Relaxed structures: Ti2GaGe3

Films of Ti2GaGe3 were cut with (010) or (110) faces. Each has the bulk's composition, and bare surfaces. Indices refer to the conventional cell of the ordered crystal (Amm2). The in-plane lattice was held at the bulk's, and all atoms relaxed.

The (010) surface of Ti2GaGe3 (Amm2), 10.9 Å film, relaxed in r2SCAN:
36
Lattice="3.6697 0 0 0 14.1711 0 0 0 22.0972" pbc="T T F"
Ga 0 2.411 6.284
Ge 0 11.931 6.329
Ge 1.835 13.634 6.315
Ge 1.835 8.852 6.398
Ti 0 6.938 6.605
Ti 1.835 4.408 6.653
Ge 1.835 2.013 8.081
Ga 0 9.293 8.139
Ti 1.835 11.373 8.271
Ti 0 14.154 8.293
Ge 0 4.685 8.415
Ge 1.835 6.625 8.378
Ga 0 2.155 10.086
Ge 1.835 9.194 10.131
Ge 0 11.845 10.058
Ge 1.835 13.695 10.084
Ti 1.835 4.284 10.232
Ti 0 7.075 10.192
Ti 1.835 11.37 11.865
Ti 0 14.16 11.905
Ge 1.835 2.108 11.966
Ge 0 4.76 12.039
Ge 1.835 6.609 12.013
Ga 0 9.241 12.011
Ge 0 11.771 13.682
Ge 1.835 13.711 13.719
Ti 1.835 4.287 13.827
Ti 0 7.069 13.804
Ga 0 2.207 13.958
Ge 1.835 9.099 14.017
Ti 1.835 11.494 15.444
Ti 0 14.023 15.492
Ge 1.835 1.767 15.7
Ge 0 4.846 15.768
Ge 1.835 6.549 15.782
Ga 0 9.497 15.814

The (010) surface of Ti2GaGe3 (Amm2), 10.9 Å film, relaxed in PBEsol:
36
Lattice="3.6606 0 0 0 13.9864 0 0 0 22.0972" pbc="T T F"
Ga 0 2.268 6.289
Ge 1.83 8.838 6.407
Ge 0 11.74 6.354
Ge 1.83 13.516 6.361
Ti 0 6.893 6.617
Ti 1.83 4.3 6.663
Ge 1.83 1.989 8.139
Ga 0 9.186 8.175
Ti 1.83 11.252 8.3
Ti 0 13.945 8.335
Ge 0 4.615 8.395
Ge 1.83 6.552 8.356
Ga 0 2.119 10.098
Ge 1.83 9.077 10.127
Ge 0 11.669 10.092
Ge 1.83 13.524 10.124
Ti 1.83 4.229 10.203
Ti 0 6.969 10.162
Ti 1.83 11.222 11.894
Ti 0 13.962 11.935
Ge 1.83 2.084 11.97
Ge 0 4.676 12.005
Ge 1.83 6.531 11.974
Ga 0 9.112 11.999
Ge 0 11.608 13.702
Ge 1.83 13.545 13.741
Ti 1.83 4.259 13.797
Ti 0 6.952 13.762
Ga 0 2.192 13.923
Ge 1.83 8.982 13.958
Ti 1.83 11.294 15.434
Ti 0 13.886 15.48
Ge 1.83 1.845 15.691
Ge 0 4.747 15.744
Ge 1.83 6.523 15.736
Ga 0 9.261 15.808

The (110) surface of Ti2GaGe3 (Amm2), 7.7 Å film, relaxed in r2SCAN:
36
Lattice="5.1832 0 0 0 14.1711 0 0 0 19.4518" pbc="T T F"
Ge 1.408 6.576 6.32
Ge 3.714 11.869 6.406
Ge 1.32 2.128 6.67
Ti 4.021 6.93 6.662
Ti 1.149 11.455 6.718
Ga 3.906 2.136 6.85
Ge 0.204 9.061 7.294
Ga 2.798 9.315 7.273
Ge 2.713 4.65 7.473
Ge 5.096 13.781 7.482
Ti 2.5 0 7.789
Ti 0.132 4.285 7.762
Ge 3.94 6.574 9.125
Ti 1.36 7.018 9.1
Ti 3.851 11.449 9.162
Ge 1.218 11.842 9.164
Ga 1.257 2.156 9.264
Ge 3.844 2.085 9.467
Ge 2.689 9.17 9.985
Ga 0.093 9.242 10.187
Ti 2.682 4.363 10.29
Ge 0.132 4.756 10.288
Ge 2.593 13.66 10.327
Ti 5.173 14.104 10.351
Ti 4.033 7.086 11.663
Ti 1.218 11.371 11.69
Ge 1.437 6.695 11.97
Ge 3.82 11.735 11.978
Ge 1.146 1.976 12.157
Ga 3.735 2.23 12.179
Ga 2.627 9.221 12.602
Ti 0.201 4.369 12.733
Ge 0.03 9.213 12.782
Ti 2.512 14.016 12.789
Ge 2.819 4.783 13.046
Ge 5.125 13.661 13.132

The (110) surface of Ti2GaGe3 (Amm2), 7.7 Å film, relaxed in PBEsol:
36
Lattice="5.1616 0 0 0 13.9864 0 0 0 19.4518" pbc="T T F"
Ge 1.387 6.502 6.356
Ge 3.714 11.703 6.396
Ge 1.334 2.12 6.704
Ti 3.991 6.83 6.684
Ti 1.159 11.316 6.705
Ga 3.913 2.093 6.843
Ga 2.732 9.165 7.269
Ge 0.148 8.98 7.353
Ge 2.685 4.585 7.521
Ge 5.092 13.6 7.501
Ti 0.111 4.245 7.792
Ti 2.503 13.969 7.787
Ge 3.921 6.508 9.139
Ti 1.355 6.903 9.114
Ti 3.85 11.305 9.136
Ge 1.232 11.669 9.143
Ga 1.27 2.122 9.282
Ge 3.848 2.073 9.454
Ge 2.658 9.066 9.998
Ga 0.074 9.115 10.17
Ti 2.656 4.312 10.316
Ge 0.112 4.675 10.308
Ge 2.585 13.501 10.313
Ti 5.151 13.897 10.338
Ti 4.003 6.976 11.665
Ti 1.233 11.238 11.66
Ge 3.82 11.578 11.931
Ge 1.414 6.606 11.951
Ge 1.197 1.987 12.099
Ga 3.773 2.172 12.183
Ga 2.592 9.086 12.609
Ti 0.185 4.323 12.747
Ge 0.01 9.114 12.748
Ti 2.514 13.824 12.768
Ge 2.792 4.71 13.056
Ge 5.119 13.496 13.096
